Relaxed structures from a DFT study of interstitial H in amorphous In-Ga oxide (In:Ga = 1:1)

They can include metastable forms and reference structures, such as a clean host or a free molecule. Learned potentials proposed many of the starting structures, and made any amorphous part.

A periodic cell (Ga36HIn36O108, charge -1), relaxed in HSE06:
181
Lattice="13.1634 0 0 0 13.1634 0 0 0 13.1634" pbc="T T T"
In 8.946 6.836 0.013
O 0.01 8.213 0.048
O 11.751 10.631 0.32
O 7.831 5.175 0.401
O 11.914 3.197 0.519
In 0.779 10.163 0.509
Ga 8.476 12.207 0.536
Ga 2.121 0.478 0.613
O 2.634 9.16 0.755
O 6.642 12.63 0.764
O 10.522 5.54 0.962
O 10.103 0.054 1.076
O 10.36 8.211 1.069
O 1.422 12.081 1.104
O 3.86 0.765 1.196
O 6.107 2.645 1.176
O 1.288 1.961 1.35
O 9.39 2.805 1.436
Ga 5.378 5.396 1.376
Ga 5.929 8.516 1.613
O 3.88 4.244 1.703
In 2.705 7.282 1.685
In 4.802 12.025 1.707
Ga 4.39 2.436 1.755
O 4.772 7.113 1.869
O 7.587 7.696 1.897
O 9.048 11.083 1.935
Ga 10.895 3.811 1.962
Ga 11.105 6.748 2.247
In 11.217 11.536 2.225
O 1.691 5.654 2.499
In 9.034 9.147 2.487
O 5.68 10.159 2.456
Ga 9.769 1.067 2.582
In 7.632 3.313 2.55
O 0.275 10.18 2.63
O 7.984 1.215 2.826
O 6.559 5.146 2.788
O 12.746 12.745 2.888
O 3.122 11.303 2.966
Ga 1.244 11.832 3.013
In 0.144 1.586 3.09
O 11.194 2.189 3.149
Ga 2.675 4.132 3.182
O 11.675 5.039 3.174
O 12.595 7.412 3.261
Ga 7.966 6.265 3.369
O 3.819 2.422 3.522
O 9.691 7.27 3.451
Ga 0.213 5.602 3.582
O 2.341 8.26 3.603
O 9.01 4.685 3.728
O 0.968 3.513 3.757
O 10.634 9.968 3.803
O 5.289 12.701 3.775
Ga 0.565 8.895 3.931
O 10.22 12.889 3.957
Ga 3.131 9.893 4.097
O 1.752 0.222 4.166
O 7.694 9.435 4.181
Ga 6.201 10.673 4.165
In 7.012 0.608 4.482
O 6.544 2.781 4.458
O 3.635 4.802 4.625
In 3.714 0.5 4.713
In 9.375 11.205 4.926
Ga 4.872 3.459 4.985
In 10.945 8.15 4.98
O 1.555 10.366 4.987
O 7.405 11.802 4.958
O 4.713 9.791 5.069
In 10.883 1.331 5.232
O 12.896 1.473 5.199
O 7.469 6.872 5.157
Ga 10.096 4.808 5.26
O 0.683 5.592 5.399
O 8.855 1.495 5.646
O 12.847 8.641 5.643
In 0.29 3.44 5.841
Ga 7.876 8.572 5.771
O 11.202 3.437 5.867
O 11.002 6.295 5.933
Ga 1.136 0.41 6.037
O 4.443 1.977 6.015
In 2.672 5.915 6.112
O 9.549 9.05 6.304
In 7.434 2.862 6.457
O 5.89 4.381 6.52
O 8.673 4.584 6.513
Ga 7.22 5.705 6.545
O 4.419 6.96 6.537
Ga 4.869 8.689 6.567
O 2.884 12.794 6.605
O 6.846 0.769 6.654
In 0.337 10.336 6.719
O 13.099 12.373 6.707
O 1.586 2.092 6.775
O 9.522 11.727 6.92
O 6.638 9.174 6.979
Ga 8.832 0.25 7.188
In 12.709 6.443 7.181
O 10.603 0.945 7.406
O 3.17 4.46 7.564
O 1.557 6.943 7.614
In 3.402 2.342 7.736
O 12.952 4.364 7.762
In 11.04 3.045 8.027
O 4.11 9.456 8.05
O 6.746 6.437 8.144
In 3.264 11.401 8.085
O 5.468 11.708 8.115
Ga 6.135 0.219 8.224
In 4.835 5.526 8.248
O 11.909 10.441 8.213
In 9.915 9.921 8.295
In 11.839 12.676 8.345
O 1.471 10.32 8.456
Ga 6.541 10.268 8.55
O 7.492 2.922 8.724
O 12.227 7.692 8.784
O 7.918 0.37 8.897
O 5.099 1.56 8.889
O 12.525 1.881 8.947
H 7.828 1.999 8.899
O 9.473 7.954 9.098
O 8.192 10.575 9.232
In 0.867 3.524 9.361
Ga 1.98 6.697 9.357
O 2.466 2.173 9.575
O 3.85 6.894 9.622
Ga 4.311 8.648 9.722
In 9.339 4.062 9.798
In 7.674 7.274 9.83
O 6.173 8.884 9.823
In 0.072 9.396 9.772
Ga 5.957 2.854 9.886
O 10.477 12.14 9.909
O 4.9 4.315 9.967
O 11.067 5.337 10.047
Ga 10.905 7.171 9.969
O 3.248 12.259 10.014
O 0.084 12.763 10.001
O 1.883 5.115 10.246
In 8.49 12.333 10.542
O 7.882 5.336 10.588
O 1.149 7.776 10.588
Ga 12.687 1.275 10.691
O 6.293 11.626 10.85
Ga 1.617 12.17 10.841
O 11.503 9.531 11.002
O 3.584 9.672 10.951
Ga 3.133 1.781 11.223
O 0.112 2.903 11.231
Ga 4.639 12.245 11.294
O 6.808 2.881 11.499
O 4.783 0.941 11.566
In 3.578 5.059 11.583
O 0.727 10.767 11.573
In 11.665 11.604 11.572
O 9.949 3.411 11.66
In 7.057 9.834 11.723
O 7.921 7.974 11.79
O 1.915 0.529 11.934
O 10.744 7.136 11.862
O 11.658 0.527 11.982
Ga 6.993 4.637 12.075
O 8.442 0.574 12.216
In 11.358 4.885 12.16
Ga 0.971 6.949 12.243
O 8.696 11.03 12.245
O 2.872 3.217 12.35
O 5.349 5.299 12.672
O 0.134 5.37 12.651
Ga 11.437 8.734 12.724
Ga 3.868 9.69 12.713
In 6.518 1.258 12.833
In 10.205 1.762 12.84
O 2.66 6.531 12.831
O 4.049 11.537 12.907
In 0.823 3.435 13.098
O 5.607 9.125 13.068

A periodic cell (Ga36In36O108), relaxed in r2SCAN:
180
Lattice="13.1634 0 0 0 13.1634 0 0 0 13.1634" pbc="T T T"
In 0.996 3.43 0.029
O 13.156 8.222 0.005
O 11.745 10.636 0.37
In 0.787 10.197 0.498
Ga 2.169 0.439 0.614
O 12.01 3.1 0.618
O 7.906 5.006 0.573
Ga 8.497 12.171 0.579
O 2.611 9.184 0.805
O 6.663 12.576 0.777
O 10.614 5.441 0.927
O 10.311 8.078 0.896
O 6.103 2.671 1.099
O 1.416 12.083 1.146
O 10.139 13.155 1.133
O 3.918 0.725 1.185
O 1.404 1.936 1.421
O 9.433 2.746 1.406
Ga 5.243 5.417 1.539
Ga 4.399 2.408 1.745
O 3.805 4.197 1.71
In 2.621 7.292 1.707
Ga 5.874 8.49 1.719
In 4.828 11.992 1.748
Ga 10.916 3.756 2.008
O 4.673 7.127 2.015
O 7.494 7.637 2.007
O 9.041 11.029 1.958
Ga 11.093 6.706 2.2
In 11.22 11.502 2.317
In 7.64 3.325 2.501
O 1.672 5.603 2.479
In 8.979 9.088 2.453
O 5.667 10.148 2.528
Ga 9.768 1.028 2.631
O 0.252 10.166 2.632
O 7.972 1.191 2.806
O 6.46 5.104 2.889
O 3.126 11.309 3.026
O 12.753 12.726 2.956
In 0.157 1.556 3.119
Ga 1.247 11.814 3.071
O 11.182 2.17 3.206
Ga 2.665 4.074 3.215
O 11.647 5.018 3.237
O 12.591 7.408 3.212
Ga 7.905 6.257 3.363
O 9.706 7.271 3.387
O 3.878 2.377 3.527
O 9.005 4.696 3.643
Ga 0.201 5.618 3.56
O 2.324 8.246 3.661
O 0.969 3.471 3.772
O 10.63 9.957 3.815
O 5.354 12.636 3.837
Ga 0.549 8.886 3.937
O 10.222 12.867 4.008
Ga 3.135 9.882 4.148
O 1.755 0.227 4.214
O 7.68 9.432 4.21
Ga 6.216 10.707 4.24
In 7.08 0.602 4.542
O 6.61 2.76 4.485
O 3.653 4.759 4.631
In 3.741 0.465 4.737
Ga 4.941 3.445 4.978
In 10.91 8.169 4.951
O 1.511 10.386 4.983
O 4.704 9.803 5.144
In 9.426 11.193 5.064
O 7.447 11.786 5.123
Ga 10.127 4.838 5.153
O 7.562 6.851 5.215
In 10.886 1.351 5.302
O 12.896 1.467 5.259
O 0.754 5.62 5.346
O 8.876 1.477 5.673
O 12.85 8.582 5.678
In 0.365 3.45 5.842
O 11.254 3.501 5.831
Ga 7.872 8.581 5.804
O 10.995 6.324 5.884
O 4.469 1.969 6.023
Ga 1.126 0.388 6.09
In 2.747 5.918 6.113
O 9.547 9.173 6.312
O 5.916 4.404 6.519
O 8.766 4.536 6.471
In 7.45 2.861 6.556
Ga 7.323 5.676 6.612
O 4.502 6.93 6.576
Ga 4.883 8.675 6.62
O 2.865 12.773 6.644
O 6.871 0.788 6.726
O 13.027 12.359 6.724
O 1.58 2.073 6.848
In 0.355 10.322 6.758
In 12.808 6.556 7.006
O 9.785 11.912 7.03
O 6.651 9.137 7.054
Ga 8.841 0.348 7.316
O 10.533 1.232 7.63
O 3.157 4.457 7.625
O 1.646 7.039 7.574
O 13.065 4.484 7.715
In 3.434 2.314 7.752
In 11.176 3.338 7.949
O 4.124 9.419 8.119
In 3.263 11.367 8.128
O 6.819 6.341 8.24
O 5.459 11.692 8.162
Ga 6.161 0.2 8.291
In 4.884 5.48 8.28
O 11.923 10.301 8.264
In 11.693 12.643 8.304
In 9.926 9.82 8.399
O 1.451 10.305 8.518
Ga 6.514 10.242 8.627
O 7.525 3.154 8.723
O 12.241 7.403 8.827
O 5.124 1.569 8.913
O 7.9 0.276 8.972
O 12.489 2.195 9.043
O 9.444 7.807 8.99
O 10.355 4.883 9.059
Ga 1.989 6.723 9.326
O 8.197 10.497 9.265
In 0.957 3.569 9.355
O 2.492 2.168 9.603
Ga 10.763 6.669 9.606
O 3.866 6.849 9.685
Ga 6.053 2.858 9.833
Ga 4.302 8.615 9.797
In 13.136 9.308 9.805
In 7.664 7.28 9.904
O 6.165 8.848 9.917
O 10.475 12.057 9.928
O 0.082 12.952 9.86
O 4.945 4.298 10.047
O 3.223 12.269 10.04
In 8.852 3.869 10.121
O 1.841 5.183 10.296
O 1.192 7.815 10.586
In 8.473 12.274 10.575
Ga 12.656 1.393 10.698
Ga 1.532 12.256 10.763
O 6.285 11.551 10.894
O 7.852 5.463 10.992
O 3.589 9.693 10.996
O 11.392 9.449 11.064
Ga 3.201 1.767 11.23
O 0.116 3.019 11.329
Ga 4.614 12.177 11.318
O 10.233 3.177 11.444
O 10.734 6.398 11.449
O 6.962 2.893 11.474
O 0.609 10.86 11.531
O 4.829 0.888 11.567
In 3.605 5.118 11.575
In 11.636 11.596 11.603
O 8.119 8.03 11.822
In 7.075 9.797 11.832
O 1.922 0.555 11.941
O 11.726 0.512 11.994
In 11.572 4.6 12.226
Ga 0.986 6.947 12.223
O 8.475 0.545 12.253
Ga 6.859 4.561 12.334
O 8.748 11.008 12.281
O 2.982 3.222 12.351
In 6.536 1.203 12.828
O 0.242 5.365 12.791
O 5.3 5.357 12.83
O 2.699 6.61 12.819
Ga 11.433 8.849 12.803
Ga 3.876 9.654 12.763
In 10.242 1.663 12.891
In 9.058 6.542 12.922
O 4.046 11.505 12.957
O 5.6 9.043 13.134
